Relaxed crystal structures

PrRh2SbN (Cmcm), relaxed in r2SCAN:
{"group": "Cmcm", "cell": {"a": 3.657, "b": 12.99, "c": 7.395}, "sites": [["Pr", "4c", 0, 0.4785, 0.25], ["Rh", "8f", 0, 0.1535, 0.0413], ["Sb", "4c", 0, 0.7383, 0.25], ["N", "4a", 0, 0, 0]]}

Ti4SbN4 (I4/mmm), relaxed in r2SCAN:
{"group": "I4/mmm", "cell": {"a": 2.961, "c": 24.664}, "sites": [["Sb", "2a", 0, 0, 0], ["Ti", "4e", 0, 0, 0.121], ["Ti", "4e", 0, 0, 0.2932], ["N", "4e", 0, 0, 0.378], ["N", "4e", 0, 0, 0.2058]]}

Na5Mg3SbN (P4mm), relaxed in r2SCAN:
{"group": "P4mm", "cell": {"a": 4.269, "c": 30.785}, "sites": [["Mg", "1a", 0, 0, 0.002], ["Sb", "1b", 0.5, 0.5, -0.0041], ["N", "1a", 0, 0, 0.0716], ["Mg", "2c", 0.5, 0, 0.0688], ["Mg", "1a", 0, 0, 0.1409], ["Sb", "1b", 0.5, 0.5, 0.1428], ["N", "1a", 0, 0, 0.2124], ["Mg", "2c", 0.5, 0, 0.212], ["Na", "1a", 0, 0, 0.2922], ["Na", "1b", 0.5, 0.5, 0.3539], ["Na", "1a", 0, 0, 0.4224], ["Na", "1b", 0.5, 0.5, 0.4897], ["Na", "1a", 0, 0, 0.5569], ["Na", "1b", 0.5, 0.5, 0.6231], ["Na", "1a", 0, 0, 0.6899], ["Na", "1b", 0.5, 0.5, 0.7579], ["Na", "1a", 0, 0, 0.8226], ["Na", "1b", 0.5, 0.5, 0.8968]]}

Mg3Cd5SbN (P4mm), relaxed in r2SCAN:
{"group": "P4mm", "cell": {"a": 4.368, "c": 40.067}, "sites": [["Mg", "1a", 0, 0, 0], ["Sb", "1b", 0.5, 0.5, -0.0039], ["N", "1a", 0, 0, 0.053], ["Mg", "2c", 0.5, 0, 0.0528], ["Mg", "1a", 0, 0, 0.1068], ["Sb", "1b", 0.5, 0.5, 0.1062], ["N", "1a", 0, 0, 0.1604], ["Mg", "2c", 0.5, 0, 0.1607], ["Mg", "1a", 0, 0, 0.2144], ["Sb", "1b", 0.5, 0.5, 0.2141], ["N", "1a", 0, 0, 0.268], ["Mg", "2c", 0.5, 0, 0.2685], ["Mg", "1a", 0, 0, 0.3219], ["Sb", "1b", 0.5, 0.5, 0.3222], ["N", "1a", 0, 0, 0.3752], ["Mg", "2c", 0.5, 0, 0.3775], ["Cd", "1a", 0, 0, 0.4358], ["Cd", "1b", 0.5, 0.5, 0.4351], ["Cd", "2c", 0.5, 0, 0.4901], ["Cd", "1a", 0, 0, 0.5452], ["Cd", "1b", 0.5, 0.5, 0.5447], ["Cd", "2c", 0.5, 0, 0.6001], ["Cd", "1a", 0, 0, 0.6559], ["Cd", "1b", 0.5, 0.5, 0.6557], ["Cd", "2c", 0.5, 0, 0.712], ["Cd", "1a", 0, 0, 0.7674], ["Cd", "1b", 0.5, 0.5, 0.7674], ["Cd", "2c", 0.5, 0, 0.8226], ["Cd", "1a", 0, 0, 0.8777], ["Cd", "1b", 0.5, 0.5, 0.8774], ["Cd", "2c", 0.5, 0, 0.9331]]}

Mg23Sb3N3 (P4mm), relaxed in r2SCAN:
{"group": "P4mm", "cell": {"a": 4.379, "c": 58.227}, "sites": [["Mg", "1a", 0, 0, 0], ["Sb", "1b", 0.5, 0.5, -0.003], ["N", "1a", 0, 0, 0.0364], ["Mg", "2c", 0.5, 0, 0.0363], ["Mg", "1a", 0, 0, 0.0734], ["Sb", "1b", 0.5, 0.5, 0.0729], ["N", "1a", 0, 0, 0.1102], ["Mg", "2c", 0.5, 0, 0.1103], ["Mg", "1a", 0, 0, 0.1472], ["Sb", "1b", 0.5, 0.5, 0.147], ["N", "1a", 0, 0, 0.1841], ["Mg", "2c", 0.5, 0, 0.1843], ["Mg", "1a", 0, 0, 0.2212], ["Sb", "1b", 0.5, 0.5, 0.221], ["N", "1a", 0, 0, 0.2581], ["Mg", "2c", 0.5, 0, 0.2583], ["Mg", "1a", 0, 0, 0.2952], ["Sb", "1b", 0.5, 0.5, 0.295], ["N", "1a", 0, 0, 0.332], ["Mg", "2c", 0.5, 0, 0.3323], ["Mg", "1a", 0, 0, 0.369], ["Sb", "1b", 0.5, 0.5, 0.3691], ["N", "1a", 0, 0, 0.4058], ["Mg", "2c", 0.5, 0, 0.4067], ["Mg", "1a", 0, 0, 0.4426], ["Mg", "1b", 0.5, 0.5, 0.4487], ["Mg", "2c", 0.5, 0, 0.485], ["Mg", "1a", 0, 0, 0.5244], ["Mg", "1b", 0.5, 0.5, 0.5241], ["Mg", "2c", 0.5, 0, 0.5639], ["Mg", "1a", 0, 0, 0.6033], ["Mg", "1b", 0.5, 0.5, 0.6031], ["Mg", "2c", 0.5, 0, 0.6429], ["Mg", "1a", 0, 0, 0.6824], ["Mg", "1b", 0.5, 0.5, 0.6825], ["Mg", "2c", 0.5, 0, 0.7218], ["Mg", "1a", 0, 0, 0.7614], ["Mg", "1b", 0.5, 0.5, 0.7616], ["Mg", "2c", 0.5, 0, 0.801], ["Mg", "1a", 0, 0, 0.8404], ["Mg", "1b", 0.5, 0.5, 0.8402], ["Mg", "2c", 0.5, 0, 0.8799], ["Mg", "1a", 0, 0, 0.9197], ["Mg", "1b", 0.5, 0.5, 0.9188], ["Mg", "2c", 0.5, 0, 0.9581]]}

Na5Ca3SbN (P4mm), relaxed in r2SCAN:
{"group": "P4mm", "cell": {"a": 4.876, "c": 48.942}, "sites": [["Ca", "1a", 0, 0, 0], ["Sb", "1b", 0.5, 0.5, -0.0022], ["N", "1a", 0, 0, 0.0468], ["Ca", "2c", 0.5, 0, 0.0474], ["Ca", "1a", 0, 0, 0.097], ["Sb", "1b", 0.5, 0.5, 0.0967], ["N", "1a", 0, 0, 0.1458], ["Ca", "2c", 0.5, 0, 0.1462], ["Ca", "1a", 0, 0, 0.1955], ["Sb", "1b", 0.5, 0.5, 0.1953], ["N", "1a", 0, 0, 0.2445], ["Ca", "2c", 0.5, 0, 0.2449], ["Ca", "1a", 0, 0, 0.2942], ["Sb", "1b", 0.5, 0.5, 0.2943], ["N", "1a", 0, 0, 0.3425], ["Ca", "2c", 0.5, 0, 0.3436], ["Na", "1a", 0, 0, 0.3943], ["Na", "1b", 0.5, 0.5, 0.4102], ["Na", "2c", 0.5, 0, 0.4652], ["Na", "1a", 0, 0, 0.5249], ["Na", "1b", 0.5, 0.5, 0.5244], ["Na", "2c", 0.5, 0, 0.5844], ["Na", "1a", 0, 0, 0.644], ["Na", "1b", 0.5, 0.5, 0.644], ["Na", "2c", 0.5, 0, 0.7041], ["Na", "1a", 0, 0, 0.7646], ["Na", "1b", 0.5, 0.5, 0.7643], ["Na", "2c", 0.5, 0, 0.8251], ["Na", "1a", 0, 0, 0.8878], ["Na", "1b", 0.5, 0.5, 0.8844], ["Na", "2c", 0.5, 0, 0.946]]}

Mg3Cd5SbN (P4mm), relaxed in r2SCAN:
{"group": "P4mm", "cell": {"a": 4.372, "c": 60.126}, "sites": [["Mg", "1a", 0, 0, 0], ["Sb", "1b", 0.5, 0.5, -0.002], ["N", "1a", 0, 0, 0.0353], ["Mg", "2c", 0.5, 0, 0.0344], ["Mg", "1a", 0, 0, 0.0707], ["Sb", "1b", 0.5, 0.5, 0.0704], ["N", "1a", 0, 0, 0.1065], ["Mg", "2c", 0.5, 0, 0.1063], ["Mg", "1a", 0, 0, 0.1423], ["Sb", "1b", 0.5, 0.5, 0.1423], ["N", "1a", 0, 0, 0.1782], ["Mg", "2c", 0.5, 0, 0.1782], ["Mg", "1a", 0, 0, 0.2141], ["Sb", "1b", 0.5, 0.5, 0.2141], ["N", "1a", 0, 0, 0.25], ["Mg", "2c", 0.5, 0, 0.25], ["Mg", "1a", 0, 0, 0.2859], ["Sb", "1b", 0.5, 0.5, 0.286], ["N", "1a", 0, 0, 0.3218], ["Mg", "2c", 0.5, 0, 0.3219], ["Mg", "1a", 0, 0, 0.3576], ["Sb", "1b", 0.5, 0.5, 0.358], ["N", "1a", 0, 0, 0.3932], ["Mg", "2c", 0.5, 0, 0.3945], ["Cd", "1a", 0, 0, 0.4334], ["Cd", "1b", 0.5, 0.5, 0.433], ["Cd", "2c", 0.5, 0, 0.4695], ["Cd", "1a", 0, 0, 0.5064], ["Cd", "1b", 0.5, 0.5, 0.506], ["Cd", "2c", 0.5, 0, 0.5432], ["Cd", "1a", 0, 0, 0.5806], ["Cd", "1b", 0.5, 0.5, 0.5801], ["Cd", "2c", 0.5, 0, 0.6176], ["Cd", "1a", 0, 0, 0.6553], ["Cd", "1b", 0.5, 0.5, 0.6549], ["Cd", "2c", 0.5, 0, 0.6922], ["Cd", "1a", 0, 0, 0.7295], ["Cd", "1b", 0.5, 0.5, 0.7293], ["Cd", "2c", 0.5, 0, 0.767], ["Cd", "1a", 0, 0, 0.8043], ["Cd", "1b", 0.5, 0.5, 0.8043], ["Cd", "2c", 0.5, 0, 0.8413], ["Cd", "1a", 0, 0, 0.8786], ["Cd", "1b", 0.5, 0.5, 0.8777], ["Cd", "2c", 0.5, 0, 0.9146], ["Cd", "1a", 0, 0, 0.9501], ["Cd", "1b", 0.5, 0.5, 0.951]]}

Mg17Cd22Sb5N6 (P4/mmm), relaxed in r2SCAN:
{"group": "P4/mmm", "cell": {"a": 4.353, "c": 48.704}, "sites": [["Mg", "1a", 0, 0, 0], ["Sb", "1c", 0.5, 0.5, 0], ["N", "2g", 0, 0, 0.0444], ["Mg", "4i", 0, 0.5, 0.0444], ["Mg", "2g", 0, 0, 0.0888], ["Sb", "2h", 0.5, 0.5, 0.0888], ["N", "2g", 0, 0, 0.1331], ["Mg", "4i", 0, 0.5, 0.1333], ["Mg", "2g", 0, 0, 0.1774], ["Sb", "2h", 0.5, 0.5, 0.178], ["N", "2g", 0, 0, 0.2215], ["Mg", "4i", 0, 0.5, 0.2232], ["Cd", "2g", 0, 0, 0.2712], ["Cd", "2h", 0.5, 0.5, 0.2711], ["Cd", "4i", 0, 0.5, 0.3164], ["Cd", "2g", 0, 0, 0.3619], ["Cd", "2h", 0.5, 0.5, 0.3618], ["Cd", "4i", 0, 0.5, 0.4075], ["Cd", "2g", 0, 0, 0.4539], ["Cd", "2h", 0.5, 0.5, 0.4531], ["Cd", "2e", 0, 0.5, 0.5]]}

Mg3Cd5SbN (Cm), relaxed in r2SCAN:
{"group": "Cm", "cell": {"a": 6.176, "b": 6.175, "c": 60.405, "beta": 90.34}, "sites": [["Mg", "2a", 0, 0, 0], ["Sb", "2a", 0.5, 0, -0.0021], ["N", "2a", 0.003, 0, 0.0352], ["Mg", "4b", 0.2524, 0.2503, 0.0343], ["Mg", "2a", 0.0047, 0, 0.0704], ["Sb", "2a", 0.5046, 0, 0.0701], ["N", "2a", 0.0066, 0, 0.106], ["Mg", "4b", 0.2566, 0.25, 0.1059], ["Mg", "2a", 0.0084, 0, 0.1416], ["Sb", "2a", 0.5084, 0, 0.1416], ["N", "2a", 0.0103, 0, 0.1774], ["Mg", "4b", 0.2602, 0.25, 0.1774], ["Mg", "2a", 0.0127, 0, 0.2131], ["Sb", "2a", 0.5127, 0, 0.2131], ["N", "2a", 0.0151, 0, 0.2489], ["Mg", "4b", 0.2652, 0.25, 0.2489], ["Mg", "2a", 0.0171, 0, 0.2846], ["Sb", "2a", 0.5171, 0, 0.2847], ["N", "2a", 0.019, 0, 0.3203], ["Mg", "4b", 0.269, 0.2499, 0.3204], ["Mg", "2a", 0.0214, 0, 0.356], ["Sb", "2a", 0.5215, 0, 0.3564], ["N", "2a", 0.0236, 0, 0.3915], ["Mg", "4b", 0.2746, 0.2495, 0.3928], ["Cd", "2a", 0.0278, 0, 0.4314], ["Cd", "2a", 0.5264, 0, 0.4312], ["Cd", "4b", 0.2708, 0.2514, 0.4676], ["Cd", "2a", 1.0006, 0, 0.5044], ["Cd", "2a", 0.4999, 0, 0.5039], ["Cd", "4b", 0.2037, 0.2498, 0.5416], ["Cd", "2a", 0.8972, 0, 0.5795], ["Cd", "2a", 0.3994, 0, 0.5792], ["Cd", "4b", 0.1006, 0.2505, 0.617], ["Cd", "2a", 0.8057, 0, 0.6544], ["Cd", "2a", 0.3051, 0, 0.6545], ["Cd", "4b", 0.0112, 0.25, 0.6918], ["Cd", "2a", 0.7175, 0, 0.7291], ["Cd", "2a", 0.2187, 0, 0.729], ["Cd", "4b", 0.9239, 0.2498, 0.7664], ["Cd", "2a", 0.6249, 0, 0.8041], ["Cd", "2a", 0.1241, 0, 0.8041], ["Cd", "4b", 0.8222, 0.2497, 0.8417], ["Cd", "2a", 0.5337, 0, 0.8782], ["Cd", "2a", 0.0308, 0, 0.8793], ["Cd", "4b", 0.7683, 0.2501, 0.915], ["Cd", "2a", 0.5207, 0, 0.9513], ["Cd", "2a", 1.02, 0, 0.9506]]}

Mg3Cd5SbN (P3m1), relaxed in r2SCAN:
{"group": "P3m1", "cell": {"a": 6.111, "c": 47.276}, "sites": [["Sb", "1a", 0, 0, 0], ["Mg", "3d", 0.5037, 0.4963, 0.0003], ["N", "1c", "2/3", "1/3", 0.0263], ["Sb", "1b", "1/3", "2/3", 0.0527], ["Mg", "3d", 0.8343, 0.1657, 0.0534], ["N", "1a", 0, 0, 0.0801], ["Sb", "1c", "2/3", "1/3", 0.1059], ["Mg", "3d", 0.1663, 0.8337, 0.1066], ["N", "1b", "1/3", "2/3", 0.1327], ["Sb", "1a", 0, 0, 0.1592], ["Mg", "3d", 0.4998, 0.5002, 0.1596], ["N", "1c", "2/3", "1/3", 0.1858], ["Sb", "1b", "1/3", "2/3", 0.2121], ["Mg", "3d", 0.8332, 0.1668, 0.2126], ["N", "1a", 0, 0, 0.2387], ["Sb", "1c", "2/3", "1/3", 0.2655], ["Mg", "3d", 0.1662, 0.8338, 0.2656], ["N", "1b", "1/3", "2/3", 0.2916], ["Sb", "1a", 0, 0, 0.3179], ["Mg", "3d", 0.4991, 0.5009, 0.3188], ["N", "1c", "2/3", "1/3", 0.3459], ["Sb", "1b", "1/3", "2/3", 0.3707], ["Mg", "3d", 0.8333, 0.1667, 0.3718], ["N", "1a", 0, 0, 0.3953], ["Cd", "1c", "2/3", "1/3", 0.4337], ["Cd", "3d", 0.1685, 0.8315, 0.4298], ["Cd", "1b", "1/3", "2/3", 0.4872], ["Cd", "3d", 0.8343, 0.1657, 0.4878], ["Cd", "1c", "2/3", "1/3", 0.5462], ["Cd", "3d", 0.1665, 0.8335, 0.544], ["Cd", "1b", "1/3", "2/3", 0.6003], ["Cd", "3d", 0.8336, 0.1664, 0.6022], ["Cd", "1c", "2/3", "1/3", 0.6586], ["Cd", "3d", 0.1674, 0.8326, 0.6589], ["Cd", "1b", "1/3", "2/3", 0.7162], ["Cd", "3d", 0.8331, 0.1669, 0.7155], ["Cd", "1c", "2/3", "1/3", 0.7717], ["Cd", "3d", 0.1669, 0.8331, 0.7723], ["Cd", "1b", "1/3", "2/3", 0.8296], ["Cd", "3d", 0.8351, 0.1649, 0.8285], ["Cd", "1c", "2/3", "1/3", 0.881], ["Cd", "3d", 0.1683, 0.8317, 0.8875], ["Cd", "1b", "1/3", "2/3", 0.9487], ["Cd", "3d", 0.8305, 0.1695, 0.941]]}
